Relaxed structures from a DFT study of Se on Si's site at the I3 (T2) stacking fault on (0001) in Si (P63/mmc)

They can include metastable forms, forms that only their symmetry keeps from distorting, and reference structures, such as a clean host or a free molecule. Many lattices were held, and may come from another functional. Learned potentials proposed many of the starting structures, and made any amorphous part.

A periodic cell with the fault and a point defect at one site (1 Se and 239 Si atoms), relaxed in r2SCAN:
240
Lattice="11.487 -6.632 0 0 13.264 0 0 0 31.6319" pbc="T T T"
Si 11.485 -6.631 0.021
Si 5.742 -3.315 0.021
Si 9.571 -3.315 0.021
Si 3.827 0.001 0.021
Si 7.656 0.001 0.021
Si 11.486 0.001 0.021
Si 1.913 3.317 0.021
Si 5.741 3.316 0.021
Si 9.571 3.317 0.021
Si 3.827 6.633 0.021
Si 7.656 6.633 0.021
Si 1.913 9.95 0.021
Si 11.486 -6.631 2.39
Si 5.742 -3.315 2.39
Si 9.571 -3.316 2.389
Si 3.827 0.001 2.39
Si 7.656 0.001 2.389
Si 11.486 0.001 2.39
Si 1.913 3.316 2.39
Si 5.741 3.316 2.389
Si 9.571 3.317 2.389
Si 3.827 6.632 2.389
Si 7.657 6.633 2.39
Si 1.913 9.95 2.389
Si 7.657 -4.42 3.188
Si 11.486 -4.42 3.19
Si 1.913 -1.104 3.19
Si 5.742 -1.104 3.189
Si 9.571 -1.105 3.188
Si 3.827 2.211 3.19
Si 7.657 2.212 3.188
Si 1.913 5.527 3.189
Si 5.742 5.527 3.188
Si 9.572 5.528 3.189
Si -0.001 8.844 3.188
Si 3.827 8.844 3.188
Si 7.657 -4.42 5.557
Si 1.914 -1.104 5.559
Si 5.743 -1.104 5.558
Si 9.571 -1.106 5.556
Si -0.001 2.211 5.56
Si 3.828 2.211 5.559
Si 7.656 2.212 5.557
Si 1.914 5.528 5.558
Si 5.742 5.527 5.557
Si 9.572 5.528 5.559
Si -0.001 8.844 5.557
Si 3.827 8.844 5.556
Si 5.742 -3.316 6.355
Si 9.571 -3.315 6.358
Si -0.001 0.001 6.359
Si 3.828 0.001 6.359
Si 7.658 0.001 6.355
Si 11.485 0.001 6.355
Si 1.914 3.317 6.359
Si 5.742 3.317 6.357
Si 9.571 3.316 6.355
Si 3.829 6.634 6.355
Si 7.656 6.633 6.356
Si 1.913 9.949 6.358
Si 9.571 -3.315 8.727
Si 3.83 0 8.729
Si 7.66 0.001 8.723
Si 11.484 0.003 8.722
Si 1.914 3.319 8.729
Si 5.743 3.317 8.727
Si 9.57 3.315 8.723
Si 3.83 6.636 8.723
Si 7.655 6.632 8.723
Si 11.485 6.632 8.729
Si 1.914 9.948 8.727
Si 5.744 9.946 8.722
Si 7.657 -4.422 9.524
Si 1.914 -1.104 9.526
Si 5.748 -1.108 9.52
Si 9.573 -1.104 9.524
Si 0 2.212 9.526
Si 3.828 2.212 9.527
Si 7.657 2.211 9.524
Si 11.485 2.212 9.523
Si 1.914 5.534 9.519
Si 5.742 5.529 9.524
Si 9.567 5.525 9.52
Si 3.829 8.844 9.524
Si 7.654 -4.42 11.895
Si 11.482 -4.417 11.898
Si 5.75 -1.107 11.89
Si 9.57 -1.102 11.895
Si 3.832 2.214 11.899
Si 7.66 2.213 11.895
Si 11.485 2.209 11.894
Si 1.915 5.535 11.89
Si 5.745 5.53 11.895
Si 9.567 5.525 11.891
Si 3.829 8.841 11.895
Si 1.915 12.155 11.898
Si 5.74 -3.315 12.692
Si 9.565 -3.312 12.69
Si 3.835 -0.003 12.671
Si 7.657 0.004 12.693
Si 11.485 -0.001 12.692
Si 1.913 3.325 12.67
Si 5.749 3.32 12.691
Si 9.574 3.317 12.692
Si 3.83 6.631 12.693
Si 7.658 6.635 12.692
Si 11.483 6.631 12.672
Si 1.913 9.942 12.69
Si 9.559 -3.307 15.041
Si 3.983 -0.092 14.998
Si 7.664 0.004 15.043
Si 11.48 0.009 15.041
Si 5.756 3.324 15.041
Si 9.572 3.312 15.041
Si 1.911 3.499 14.997
Si 11.338 6.548 15.001
Si 3.835 6.637 15.043
Si 7.653 6.636 15.041
Si 1.914 9.934 15.041
Si 5.747 9.941 15.041
Si 9.546 -5.51 15.85
Si 7.645 -2.204 15.836
Si 11.459 -2.189 15.849
Se 1.916 1.109 15.838
Si 5.77 1.121 15.849
Si 9.574 1.11 15.838
Si 3.855 4.438 15.848
Si 7.67 4.43 15.835
Si 1.913 7.725 15.836
Si 5.747 7.739 15.838
Si 0 11.024 15.849
Si 3.832 11.021 15.849
Si 7.655 -2.209 18.207
Si 11.483 -2.198 18.213
Si 5.754 1.105 18.213
Si 9.573 1.108 18.206
Si 3.833 4.432 18.213
Si 7.661 4.424 18.207
Si 11.48 4.414 18.214
Si 1.913 7.736 18.206
Si 5.745 7.739 18.206
Si 9.561 7.737 18.214
Si 3.837 11.046 18.213
Si 1.912 1.105 18.398
Si 5.749 -3.32 19.007
Si 9.57 -3.313 19.001
Si 3.853 -0.013 19.006
Si 7.664 -0.001 19.005
Si 11.485 0.009 19.007
Si 1.914 3.346 19.005
Si 5.746 3.319 19.001
Si 9.567 3.313 19.007
Si 3.83 6.64 19.005
Si 7.651 6.631 19.007
Si 11.459 6.618 19.008
Si 1.915 9.947 19.001
Si 5.744 -3.317 21.358
Si 9.569 -3.314 21.353
Si 3.831 -0.002 21.358
Si 7.658 0 21.356
Si 11.484 0.003 21.357
Si 1.913 3.321 21.357
Si 5.744 3.318 21.353
Si 9.568 3.316 21.358
Si 3.827 6.635 21.356
Si 7.654 6.632 21.358
Si 11.48 6.629 21.36
Si 1.913 9.946 21.353
Si 7.657 -4.422 22.149
Si 11.484 -4.42 22.142
Si 9.571 -1.105 22.149
Si 3.828 2.212 22.142
Si 7.656 2.21 22.149
Si 11.485 2.212 22.149
Si 5.74 5.528 22.149
Si 3.828 8.844 22.149
Si 1.913 12.158 22.142
Si 5.749 -1.11 22.153
Si 1.912 5.536 22.152
Si 9.563 5.523 22.155
Si 7.657 -4.421 24.519
Si 11.486 -4.421 24.515
Si 1.913 -1.104 24.515
Si 5.744 -1.106 24.521
Si 9.571 -1.105 24.519
Si 3.827 2.211 24.514
Si 7.656 2.211 24.519
Si 11.485 2.212 24.519
Si 1.912 5.53 24.521
Si 5.741 5.528 24.519
Si 9.568 5.526 24.522
Si 3.827 8.844 24.519
Si 11.485 -6.631 25.315
Si 5.742 -3.316 25.318
Si 9.571 -3.315 25.316
Si 3.827 0.001 25.314
Si 7.657 0.001 25.318
Si 11.485 0.001 25.318
Si 1.913 3.316 25.314
Si 5.741 3.317 25.316
Si 9.57 3.316 25.319
Si 3.827 6.633 25.318
Si 7.655 6.633 25.319
Si 1.913 9.949 25.316
Si 11.486 -6.631 27.684
Si 5.742 -3.315 27.686
Si 9.571 -3.315 27.685
Si 3.827 0.001 27.684
Si 7.656 0.001 27.687
Si 11.485 0.001 27.686
Si 1.913 3.316 27.684
Si 5.741 3.317 27.685
Si 9.571 3.316 27.687
Si 3.827 6.633 27.686
Si 7.656 6.633 27.687
Si 1.913 9.949 27.685
Si 7.657 -4.42 28.485
Si 1.913 -1.104 28.484
Si 5.741 -1.104 28.484
Si 9.571 -1.104 28.485
Si -0.001 2.212 28.484
Si 3.827 2.212 28.484
Si 7.656 2.212 28.485
Si 1.913 5.527 28.484
Si 5.742 5.527 28.485
Si 9.572 5.528 28.484
Si -0.001 8.844 28.485
Si 3.827 8.844 28.485
Si 7.656 -4.42 30.854
Si 11.485 -4.42 30.853
Si 1.913 -1.104 30.853
Si 5.741 -1.104 30.853
Si 9.571 -1.104 30.854
Si 3.827 2.212 30.853
Si 7.656 2.212 30.854
Si 1.913 5.527 30.853
Si 5.742 5.527 30.854
Si 9.572 5.528 30.853
Si -0.001 8.844 30.854
Si 3.828 8.844 30.854

A periodic cell with the fault and a point defect at one site (1 Se and 239 Si atoms), relaxed in r2SCAN:
240
Lattice="11.487 -6.632 0 0 13.264 0 0 0 31.6319" pbc="T T T"
Si 5.745 -3.317 0.024
Si 9.574 -3.317 0.024
Si 0.001 -0.001 0.024
Si 3.83 -0.001 0.024
Si 7.66 -0.001 0.024
Si 1.916 3.315 0.024
Si 5.745 3.315 0.024
Si 9.574 3.315 0.024
Si 0.002 6.631 0.024
Si 3.831 6.631 0.024
Si 7.66 6.631 0.024
Si 1.916 9.947 0.024
Si 5.745 -3.317 2.393
Si 9.574 -3.317 2.392
Si 0.002 -0.001 2.393
Si 3.83 -0.001 2.393
Si 7.659 -0.001 2.392
Si 1.915 3.315 2.392
Si 5.744 3.315 2.392
Si 9.574 3.315 2.392
Si 0.001 6.631 2.392
Si 3.83 6.631 2.392
Si 7.66 6.631 2.393
Si 1.916 9.947 2.393
Si 7.659 -4.422 3.191
Si 1.916 -1.106 3.192
Si 5.745 -1.106 3.191
Si 9.574 -1.106 3.191
Si 0.001 2.21 3.192
Si 3.83 2.21 3.191
Si 7.659 2.21 3.191
Si 1.916 5.526 3.191
Si 5.745 5.526 3.191
Si 9.574 5.526 3.192
Si 0.001 8.842 3.191
Si 3.831 8.842 3.191
Si 7.659 -4.422 5.56
Si 1.916 -1.106 5.561
Si 5.745 -1.106 5.56
Si 9.574 -1.105 5.56
Si 0.001 2.21 5.561
Si 3.83 2.21 5.559
Si 7.659 2.21 5.56
Si 1.916 5.527 5.56
Si 5.745 5.526 5.56
Si 9.575 5.526 5.561
Si 0.001 8.842 5.559
Si 3.831 8.842 5.56
Si 5.745 -3.317 6.359
Si 9.573 -3.316 6.359
Si 0.002 -0.001 6.363
Si 3.831 0 6.358
Si 7.659 0 6.359
Si 1.916 3.316 6.359
Si 5.744 3.315 6.359
Si 9.574 3.315 6.359
Si 0.001 6.632 6.359
Si 3.83 6.631 6.359
Si 7.659 6.631 6.359
Si 1.916 9.946 6.358
Si 5.745 -3.317 8.728
Si 9.572 -3.313 8.727
Si 0.001 -0.001 8.734
Si 3.834 -0.001 8.726
Si 7.66 -0.001 8.728
Si 1.918 3.318 8.727
Si 5.745 3.315 8.728
Si 9.572 3.312 8.727
Si 0.002 6.632 8.728
Si 3.831 6.631 8.728
Si 7.656 6.632 8.727
Si 1.918 9.944 8.726
Si 7.66 -4.422 9.526
Si 1.92 -1.108 9.522
Si 5.747 -1.107 9.527
Si 9.574 -1.104 9.527
Si 0.001 2.214 9.522
Si 3.83 2.21 9.525
Si 7.658 2.208 9.527
Si 1.917 5.528 9.527
Si 5.743 5.525 9.527
Si 9.57 5.524 9.523
Si 0.002 8.842 9.526
Si 3.832 8.841 9.527
Si 7.655 -4.42 11.897
Si 1.939 -1.12 11.894
Si 5.751 -1.107 11.897
Si 9.573 -1.1 11.897
Si 0.001 2.236 11.895
Si 3.835 2.212 11.896
Si 7.656 2.206 11.897
Si 1.918 5.531 11.897
Si 5.74 5.524 11.897
Si 9.553 5.513 11.895
Si 0.002 8.837 11.896
Si 3.835 8.838 11.897
Si 0.003 -0.001 12.547
Si 5.743 -3.315 12.697
Si 9.566 -3.31 12.691
Si 3.84 0.002 12.69
Si 7.66 -0.001 12.699
Si 1.924 3.321 12.69
Si 5.746 3.316 12.698
Si 9.573 3.306 12.69
Si 0.002 6.629 12.697
Si 3.831 6.631 12.698
Si 7.651 6.634 12.69
Si 1.918 9.937 12.691
Si 5.757 -3.321 15.049
Si 9.571 -3.282 15.038
Se 0.004 -0.001 15.049
Si 3.859 -0.014 15.036
Si 7.658 0 15.049
Si 1.92 3.346 15.036
Si 5.736 3.31 15.049
Si 9.55 3.298 15.037
Si 0.004 6.644 15.048
Si 3.83 6.63 15.049
Si 7.633 6.619 15.037
Si 1.945 9.927 15.038
Si 3.843 -2.216 15.844
Si 7.657 -2.203 15.845
Si 5.751 1.104 15.845
Si 9.571 1.101 15.843
Si 0.004 4.433 15.844
Si 3.833 4.427 15.845
Si 7.652 4.416 15.845
Si 1.922 7.73 15.846
Si 5.741 7.735 15.843
Si 9.407 -5.425 15.9
Si 2.078 1.198 15.896
Si 0.006 10.857 15.899
Si 9.56 -5.518 18.229
Si 3.836 -2.213 18.214
Si 7.663 -2.211 18.212
Si 1.931 1.113 18.228
Si 5.745 1.102 18.213
Si 9.575 1.107 18.212
Si 0.004 4.425 18.214
Si 3.829 4.421 18.213
Si 7.658 4.419 18.215
Si 1.918 7.739 18.212
Si 5.748 7.735 18.211
Si 0.003 11.035 18.228
Si 5.751 -3.319 19.004
Si 9.577 -3.307 19.011
Si 0.002 -0.001 18.992
Si 3.837 -0.006 19.011
Si 7.661 0 19.004
Si 1.916 3.324 19.011
Si 5.742 3.313 19.004
Si 9.568 3.313 19.012
Si 0.003 6.637 19.004
Si 3.832 6.632 19.004
Si 7.654 6.626 19.012
Si 1.926 9.945 19.011
Si 5.746 -3.317 21.356
Si 9.576 -3.314 21.361
Si 0.001 -0.001 21.356
Si 3.832 -0.004 21.361
Si 7.66 -0.001 21.356
Si 1.915 3.317 21.361
Si 5.745 3.314 21.356
Si 9.571 3.315 21.362
Si 0.002 6.632 21.356
Si 3.831 6.631 21.356
Si 7.658 6.628 21.362
Si 1.919 9.947 21.361
Si 7.66 -4.422 22.151
Si 1.915 -1.106 22.152
Si 5.747 -1.107 22.153
Si 9.574 -1.103 22.153
Si 0.002 2.209 22.152
Si 3.831 2.21 22.151
Si 7.658 2.208 22.153
Si 1.917 5.528 22.152
Si 5.743 5.524 22.153
Si 9.575 5.526 22.152
Si 0.002 8.842 22.151
Si 3.833 8.84 22.153
Si 7.661 -4.423 24.521
Si 1.916 -1.106 24.522
Si 5.746 -1.107 24.523
Si 9.575 -1.105 24.523
Si 0.002 2.209 24.522
Si 3.831 2.209 24.522
Si 7.659 2.209 24.523
Si 1.916 5.527 24.522
Si 5.744 5.525 24.523
Si 9.575 5.526 24.522
Si 0.002 8.842 24.522
Si 3.832 8.841 24.523
Si 5.746 -3.318 25.321
Si 9.575 -3.317 25.32
Si 0.002 -0.001 25.321
Si 3.831 -0.002 25.32
Si 7.66 -0.001 25.322
Si 1.916 3.315 25.32
Si 5.745 3.314 25.321
Si 9.574 3.315 25.32
Si 0.002 6.632 25.321
Si 3.831 6.631 25.322
Si 7.659 6.63 25.32
Si 1.917 9.947 25.32
Si 5.746 -3.317 27.69
Si 9.574 -3.318 27.689
Si 0.002 -0.001 27.69
Si 3.831 -0.001 27.689
Si 7.66 -0.001 27.69
Si 1.916 3.315 27.689
Si 5.745 3.315 27.69
Si 9.574 3.315 27.689
Si 0.002 6.631 27.69
Si 3.831 6.631 27.69
Si 7.66 6.631 27.689
Si 1.916 9.947 27.689
Si 7.66 -4.423 28.488
Si 1.917 -1.107 28.488
Si 5.745 -1.106 28.488
Si 9.575 -1.107 28.488
Si 0.002 2.21 28.488
Si 3.831 2.209 28.488
Si 7.66 2.21 28.488
Si 1.916 5.525 28.488
Si 5.746 5.526 28.488
Si 9.574 5.525 28.488
Si 0.002 8.842 28.488
Si 3.831 8.842 28.488
Si 7.66 -4.422 30.857
Si 1.916 -1.106 30.857
Si 5.745 -1.106 30.857
Si 9.574 -1.107 30.857
Si 0.002 2.21 30.857
Si 3.831 2.209 30.857
Si 7.66 2.21 30.857
Si 1.916 5.525 30.857
Si 5.745 5.525 30.857
Si 9.574 5.526 30.857
Si 0.002 8.842 30.857
Si 3.831 8.842 30.857

A periodic cell with the fault and a point defect at one site (1 Se and 239 Si atoms), relaxed in r2SCAN:
240
Lattice="11.487 -6.632 0 0 13.264 0 0 0 31.6319" pbc="T T T"
Si 9.572 -3.32 0.022
Si 3.828 -0.004 0.022
Si 7.657 -0.004 0.021
Si 1.914 3.312 0.022
Si 5.743 3.312 0.021
Si 9.572 3.313 0.022
Si -0.001 6.628 0.021
Si 3.828 6.628 0.021
Si 7.657 6.628 0.022
Si 1.914 9.945 0.022
Si 5.743 9.944 0.021
Si -0.001 13.26 0.023
Si 9.572 -3.319 2.391
Si 3.829 -0.004 2.391
Si 7.658 -0.004 2.39
Si 1.914 3.313 2.391
Si 5.743 3.313 2.39
Si 9.572 3.312 2.391
Si -0.001 6.628 2.39
Si 3.828 6.629 2.39
Si 7.657 6.628 2.391
Si 1.914 9.944 2.391
Si 5.742 9.945 2.39
Si -0.001 13.26 2.392
Si 5.744 -1.109 3.189
Si 9.572 -1.108 3.19
Si 0 2.207 3.191
Si 3.83 2.208 3.188
Si 7.657 2.207 3.189
Si 1.914 5.524 3.189
Si 5.743 5.523 3.189
Si 9.572 5.523 3.191
Si 0 8.838 3.188
Si 3.829 8.839 3.19
Si 7.657 8.84 3.188
Si 1.914 12.155 3.191
Si 5.745 -1.109 5.558
Si 9.572 -1.107 5.559
Si 0 2.207 5.561
Si 3.831 2.209 5.557
Si 7.657 2.206 5.558
Si 1.915 5.525 5.558
Si 5.742 5.523 5.558
Si 9.573 5.524 5.561
Si 0 8.837 5.557
Si 3.83 8.838 5.558
Si 7.656 8.841 5.557
Si 1.914 12.156 5.561
Si 9.57 -3.319 6.355
Si 3.83 -0.002 6.354
Si 7.657 -0.003 6.36
Si 1.916 3.313 6.354
Si 5.744 3.313 6.36
Si 9.573 3.31 6.354
Si 0 6.627 6.36
Si 3.829 6.629 6.36
Si 7.656 6.63 6.354
Si 1.914 9.943 6.355
Si 5.742 9.945 6.36
Si -0.001 13.261 6.363
Si 9.563 -3.316 8.723
Si 3.835 0.003 8.722
Si 7.657 -0.003 8.73
Si 1.922 3.316 8.722
Si 5.748 3.316 8.73
Si 9.574 3.305 8.722
Si -0.001 6.623 8.73
Si 3.828 6.629 8.73
Si 7.651 6.635 8.722
Si 1.912 9.937 8.723
Si 5.738 9.948 8.73
Si -0.001 13.261 8.743
Si 5.741 -1.106 9.527
Si 9.571 -1.109 9.526
Si -0.001 2.226 9.51
Si 3.832 2.21 9.524
Si 7.661 2.208 9.527
Si 11.486 2.203 9.525
Si 1.915 5.521 9.527
Si 5.744 5.527 9.527
Si 9.557 5.516 9.51
Si 3.826 8.84 9.527
Si 7.653 8.842 9.525
Si 1.929 12.147 9.51
Si 11.484 -4.229 11.839
Si 9.406 5.429 11.838
Si 2.081 12.057 11.839
Si 5.748 -1.106 11.894
Si 9.568 -1.101 11.892
Si 3.838 2.214 11.893
Si 7.656 2.203 11.893
Si 11.485 2.197 11.894
Si 1.917 5.529 11.894
Si 5.738 5.526 11.893
Si 3.832 8.834 11.892
Si 7.647 8.846 11.894
Si 9.545 -3.298 12.699
Se 0.002 -0.002 12.687
Si 3.856 0.011 12.699
Si 7.659 -0.001 12.686
Si 11.485 -0.013 12.689
Si 1.939 3.331 12.7
Si 5.753 3.32 12.688
Si 9.569 3.284 12.7
Si 3.83 6.631 12.686
Si 7.63 6.643 12.7
Si 1.918 9.913 12.699
Si 5.732 9.951 12.689
Si 5.746 -3.318 15.04
Si 9.571 -3.307 15.046
Si 3.839 -0.003 15.046
Si 7.659 -0.001 15.038
Si 1.918 3.325 15.046
Si 5.743 3.315 15.039
Si 9.567 3.309 15.046
Si 0.001 6.634 15.04
Si 3.83 6.631 15.038
Si 7.65 6.629 15.046
Si 1.923 9.941 15.046
Si 0.002 0 15.191
Si 9.553 -5.515 15.84
Si 3.834 -2.213 15.838
Si 7.655 -2.207 15.839
Si 1.937 1.118 15.842
Si 5.75 1.106 15.839
Si 9.571 1.1 15.839
Si 0.001 4.425 15.838
Si 3.834 4.425 15.839
Si 7.655 4.419 15.839
Si 1.917 7.731 15.839
Si 5.739 7.738 15.839
Si 0.001 11.028 15.841
Si 9.569 -5.524 18.214
Si 3.829 -2.211 18.211
Si 7.657 -2.209 18.21
Si 1.92 1.108 18.215
Si 5.746 1.106 18.21
Si 9.573 1.103 18.21
Si 0.001 4.421 18.211
Si 3.832 4.423 18.21
Si 7.659 4.421 18.211
Si 1.916 7.735 18.21
Si 5.742 7.738 18.21
Si 0.001 11.049 18.214
Si 5.744 -3.316 19.005
Si 9.571 -3.313 19.006
Si 0.001 0 18.997
Si 3.834 0 19.006
Si 7.659 0 19.005
Si 1.917 3.319 19.006
Si 5.745 3.316 19.004
Si 9.572 3.313 19.006
Si 0.001 6.631 19.005
Si 3.83 6.632 19.005
Si 7.656 6.632 19.006
Si 1.917 9.945 19.006
Si 5.743 -3.316 21.356
Si 9.573 -3.316 21.356
Si 0 0 21.352
Si 3.83 -0.001 21.356
Si 7.658 0 21.356
Si 1.914 3.316 21.356
Si 5.744 3.316 21.355
Si 9.572 3.315 21.356
Si 0 6.631 21.355
Si 3.829 6.632 21.356
Si 7.658 6.631 21.356
Si 1.915 9.947 21.356
Si 7.658 -4.422 22.149
Si 1.914 -1.106 22.149
Si 0 2.21 22.149
Si 3.829 2.21 22.149
Si 9.573 5.526 22.149
Si 0 8.842 22.149
Si 5.744 -1.106 22.151
Si 9.573 -1.105 22.15
Si 7.658 2.21 22.15
Si 1.915 5.527 22.151
Si 5.743 5.526 22.151
Si 3.83 8.842 22.15
Si 5.744 -1.107 24.521
Si 9.572 -1.107 24.521
Si 0 2.209 24.519
Si 3.829 2.209 24.52
Si 7.658 2.209 24.521
Si 1.915 5.525 24.521
Si 5.743 5.525 24.521
Si 9.573 5.525 24.519
Si 0 8.841 24.52
Si 3.829 8.841 24.521
Si 7.658 8.841 24.52
Si 1.914 12.157 24.519
Si 9.572 -3.318 25.318
Si 3.829 -0.002 25.318
Si 7.658 -0.002 25.32
Si 1.914 3.314 25.318
Si 5.743 3.314 25.319
Si 9.572 3.315 25.318
Si 0 6.63 25.319
Si 3.829 6.63 25.32
Si 7.658 6.63 25.318
Si 1.914 9.947 25.318
Si 5.743 9.946 25.319
Si 0 13.262 25.319
Si 9.572 -3.319 27.687
Si 3.828 -0.003 27.687
Si 7.657 -0.003 27.688
Si 1.914 3.313 27.687
Si 5.743 3.313 27.687
Si 9.572 3.314 27.687
Si -0.001 6.63 27.687
Si 3.828 6.629 27.688
Si 7.658 6.629 27.687
Si 1.914 9.946 27.687
Si 5.743 9.945 27.687
Si -0.001 13.261 27.687
Si 5.743 -1.108 28.486
Si 9.572 -1.108 28.486
Si 0 2.208 28.486
Si 3.828 2.208 28.486
Si 7.658 2.208 28.486
Si 1.914 5.524 28.486
Si 5.743 5.524 28.486
Si 9.572 5.524 28.486
Si 0 8.84 28.486
Si 3.828 8.84 28.486
Si 7.658 8.84 28.486
Si 1.914 12.156 28.486
Si 5.743 -1.109 30.855
Si 9.572 -1.109 30.855
Si 0 2.207 30.855
Si 3.828 2.207 30.855
Si 7.658 2.207 30.855
Si 1.914 5.523 30.855
Si 5.743 5.523 30.855
Si 9.572 5.523 30.855
Si 0 8.839 30.855
Si 3.828 8.839 30.855
Si 7.658 8.839 30.855
Si 1.914 12.155 30.855
